Relaxed structures: P-62m TaN(10-10) on I4/mmm In(101)

2 cells of TaN(10-10) on 3 of In(101), with [0001] along [1-3-1]; the film is strained by −1.2% and −4.0% in the plane and +2.4% along its normal. The learned potential PET-MAD placed the film on the substrate, for up to three pairs of terminations. DFT then relaxed up to 6 Å on each side of the interface, with the rest of the substrate held and the rest of the film rigid, and the same atoms of each slab alone.

The interface (15 In, 18 N and 18 Ta atoms), relaxed in r2SCAN+rVV10:
51
Lattice="4.9605 2.8819 0 -4.9605 2.8819 0 0 0 38.4" pbc="T T F"
In -1.653 1.05 6.598
In 1.653 1.05 6.598
In 0 3.932 6.598
In 0 0.064 9.306
In -1.653 2.946 9.306
In 1.654 2.946 9.306
In -3.307 1.969 11.937
In 0 1.969 11.937
In 3.307 1.969 11.937
In 0.054 3.86 14.503
In -1.624 1.021 14.592
In 1.664 1.125 14.944
In -0.361 5.089 17.142
In -1.989 2.154 17.307
In 1.224 2.309 17.996
Ta -3.701 2.213 19.721
Ta -1.197 3.665 19.72
N 0.322 1.022 19.856
N 2.785 2.45 19.859
Ta -1.191 0.751 21.243
Ta 1.289 2.192 21.29
N -0.73 2.828 21.527
N 1.752 4.269 21.527
N 0.517 0.647 22.567
N 3.004 2.091 22.568
Ta -2.438 2.926 22.83
Ta 0.04 4.37 22.827
Ta 0.055 1.466 24.356
Ta 2.534 2.907 24.357
N -0.941 3.2 24.35
N 1.539 4.641 24.35
Ta -2.432 2.914 25.869
Ta 0.048 4.355 25.869
N 0.521 0.654 26.163
N 3.002 2.095 26.163
N -0.719 2.816 27.128
N 1.762 4.257 27.128
Ta -1.194 0.762 27.428
Ta 1.287 2.203 27.428
Ta -3.662 2.184 28.932
Ta -1.182 3.625 28.932
N 0.299 1.046 28.966
N 2.779 2.487 28.966
Ta -1.22 0.814 30.486
Ta 1.26 2.255 30.486
N -0.751 2.879 30.825
N 1.729 4.32 30.825
N 0.457 0.766 31.817
N 2.938 2.207 31.817
Ta -2.542 3.11 31.839
Ta -0.062 4.551 31.839

The strained slab of P-62m TaN(10-10) alone (18 N and 18 Ta atoms), relaxed in r2SCAN+rVV10:
36
Lattice="4.9605 2.8819 0 -4.9605 2.8819 0 0 0 25.6" pbc="T T F"
Ta -3.692 2.226 6.796
Ta -1.212 3.667 6.797
N 0.315 1.005 6.871
N 2.795 2.448 6.87
Ta -1.187 0.737 8.268
Ta 1.294 2.178 8.268
N -0.743 2.842 8.556
N 1.738 4.283 8.556
N 0.508 0.661 9.607
N 2.989 2.102 9.607
Ta -2.447 2.934 9.864
Ta 0.033 4.375 9.864
Ta 0.044 1.474 11.395
Ta 2.524 2.915 11.395
N -0.951 3.209 11.382
N 1.53 4.65 11.382
Ta -2.44 2.92 12.903
Ta 0.04 4.361 12.903
N 0.513 0.659 13.197
N 2.993 2.1 13.197
N -0.727 2.822 14.163
N 1.753 4.263 14.163
Ta -1.202 0.767 14.462
Ta 1.278 2.208 14.462
N 0.291 1.051 16.001
Ta -3.671 2.189 15.967
N 2.771 2.492 16.001
Ta -1.19 3.63 15.967
Ta -1.228 0.819 17.521
Ta 1.252 2.26 17.521
N -0.759 2.884 17.859
N 1.721 4.325 17.859
N 0.449 0.771 18.852
N 2.929 2.212 18.852
Ta -2.55 3.115 18.874
Ta -0.07 4.556 18.874

The interface (15 In, 18 N and 18 Ta atoms), relaxed in r2SCAN+rVV10:
51
Lattice="4.9605 2.8819 0 -4.9605 2.8819 0 0 0 38.4" pbc="T T F"
In -1.653 1.05 6.548
In 1.653 1.05 6.548
In 0 3.932 6.548
In 0 0.064 9.256
In -1.653 2.946 9.256
In 1.654 2.946 9.256
In -3.307 1.969 11.887
In 0 1.969 11.887
In 3.307 1.969 11.887
In -1.523 0.967 14.48
In 0.2 3.827 14.472
In 1.772 1.043 14.88
In -0.349 5.058 17.106
In -1.914 1.984 17.229
In 1.264 2.228 17.854
Ta -1.09 3.474 19.627
Ta 1.357 4.893 19.629
N 1.857 1.167 19.855
N 4.344 2.603 19.92
N -1.844 1.864 20.806
N 0.642 3.294 20.829
Ta 0.15 1.252 21.152
Ta 2.646 2.701 21.152
Ta -2.309 2.676 22.626
Ta 0.17 4.117 22.631
N 1.655 1.533 22.66
N 4.132 2.977 22.671
Ta 0.16 1.258 24.176
Ta 2.639 2.699 24.176
N -1.847 1.868 24.451
N 0.633 3.309 24.451
N 1.876 1.15 25.43
N 4.356 2.591 25.43
Ta -1.079 3.411 25.723
Ta 1.401 4.852 25.723
Ta 1.412 1.955 27.242
Ta 3.893 3.396 27.242
N -2.059 2.241 27.251
N 0.421 3.682 27.251
Ta -1.086 3.428 28.772
Ta 1.394 4.869 28.772
N 1.864 1.166 29.039
N 4.345 2.607 29.039
N -1.867 1.906 30.113
N 0.613 3.347 30.113
Ta 0.176 1.229 30.363
Ta 2.656 2.67 30.363
N 1.718 1.427 31.752
N 4.198 2.868 31.752
Ta -2.305 2.678 31.897
Ta 0.175 4.119 31.897

The strained slab of P-62m TaN(10-10) alone (18 N and 18 Ta atoms), relaxed in r2SCAN+rVV10:
36
Lattice="4.9605 2.8819 0 -4.9605 2.8819 0 0 0 25.6" pbc="T T F"
Ta -1.129 3.515 6.694
Ta 1.352 4.956 6.694
N 1.868 1.163 6.842
N 4.348 2.604 6.842
N -1.828 1.848 7.764
N 0.653 3.289 7.764
Ta 0.162 1.262 8.137
Ta 2.642 2.703 8.137
N 1.664 1.53 9.643
Ta -2.303 2.674 9.602
N 4.144 2.971 9.643
Ta 0.177 4.114 9.602
Ta 0.167 1.257 11.155
Ta 2.647 2.698 11.156
N -1.841 1.869 11.422
N 0.639 3.31 11.422
N 1.883 1.149 12.408
N 4.363 2.59 12.408
Ta -1.072 3.41 12.701
Ta 1.409 4.851 12.701
Ta 1.42 1.954 14.22
N -2.051 2.24 14.229
Ta 3.9 3.395 14.22
N 0.429 3.681 14.229
Ta -1.078 3.427 15.75
Ta 1.402 4.868 15.75
N 1.872 1.165 16.017
N 4.352 2.606 16.017
N -1.859 1.905 17.091
N 0.621 3.346 17.091
Ta 0.183 1.228 17.341
Ta 2.663 2.669 17.341
N 1.725 1.426 18.73
N 4.206 2.867 18.73
Ta -2.298 2.677 18.875
Ta 0.183 4.118 18.875

The interface (15 In, 18 N and 18 Ta atoms), relaxed in r2SCAN+rVV10:
51
Lattice="4.9605 2.8819 0 -4.9605 2.8819 0 0 0 40.32" pbc="T T F"
In -1.653 1.05 7.322
In 1.653 1.05 7.322
In 0 3.932 7.322
In 0 0.064 10.03
In -1.653 2.946 10.03
In 1.654 2.946 10.03
In -3.307 1.969 12.661
In 0 1.969 12.661
In 3.307 1.969 12.661
In -0.061 3.825 15.231
In 3.228 3.723 15.269
In -3.447 3.716 16.026
In -0.808 2.865 17.961
In 2.762 3.142 18.198
In -4.147 2.606 18.838
N 1.595 1.157 20.311
N -0.888 2.591 20.292
Ta 1.038 3.079 20.646
Ta -1.426 4.52 20.645
Ta -1.41 1.681 22.009
Ta -3.888 3.121 22.032
N 2.557 2.826 22.132
N 0.077 4.27 22.148
Ta 1.055 3.091 23.627
Ta -1.426 4.532 23.627
N 1.523 1.028 23.875
N -0.958 2.466 23.865
N 2.772 3.204 24.888
N 0.291 4.644 24.889
Ta -0.187 0.93 25.153
Ta -2.666 2.37 25.153
N -1.175 2.091 26.678
Ta 2.302 2.375 26.678
N -3.655 3.532 26.678
Ta -0.179 3.816 26.678
Ta -0.194 0.914 28.214
Ta -2.675 2.355 28.214
N 2.759 3.18 28.48
N 0.279 4.621 28.48
N 1.511 1.007 29.51
N -0.969 2.448 29.51
Ta 1.045 3.073 29.733
Ta -1.435 4.514 29.733
N 2.557 2.823 31.238
N 0.077 4.264 31.238
Ta -1.412 1.678 31.365
Ta -3.892 3.119 31.365
Ta 0.982 2.965 32.67
Ta -1.498 4.406 32.67
N 1.579 1.129 33.092
N -0.901 2.57 33.092

The strained slab of P-62m TaN(10-10) alone (18 N and 18 Ta atoms), relaxed in r2SCAN+rVV10:
36
Lattice="4.9605 2.8819 0 -4.9605 2.8819 0 0 0 25.92" pbc="T T F"
N 1.635 1.269 6.455
N -0.845 2.71 6.455
Ta 0.98 2.998 7.006
Ta -1.5 4.439 7.006
Ta -1.417 1.707 8.245
Ta -3.898 3.148 8.245
N 2.557 2.865 8.456
N 0.077 4.306 8.457
Ta 1.036 3.099 9.921
Ta -1.444 4.54 9.921
N 1.492 1.013 10.118
N -0.989 2.454 10.118
N 2.751 3.208 11.172
N 0.271 4.649 11.172
Ta -0.207 0.931 11.433
Ta -2.688 2.372 11.433
N -1.196 2.094 12.959
Ta 2.281 2.377 12.959
N -3.676 3.534 12.959
Ta -0.199 3.818 12.959
Ta -0.215 0.917 14.495
Ta -2.695 2.358 14.495
N 2.739 3.182 14.761
N 0.259 4.623 14.761
N 1.491 1.009 15.791
N -0.989 2.45 15.791
Ta 1.025 3.075 16.014
Ta -1.456 4.516 16.014
N 2.537 2.825 17.519
N 0.057 4.266 17.519
Ta -1.432 1.681 17.646
Ta -3.912 3.122 17.646
Ta 0.962 2.967 18.951
Ta -1.518 4.408 18.951
N 1.559 1.131 19.373
N -0.921 2.572 19.373
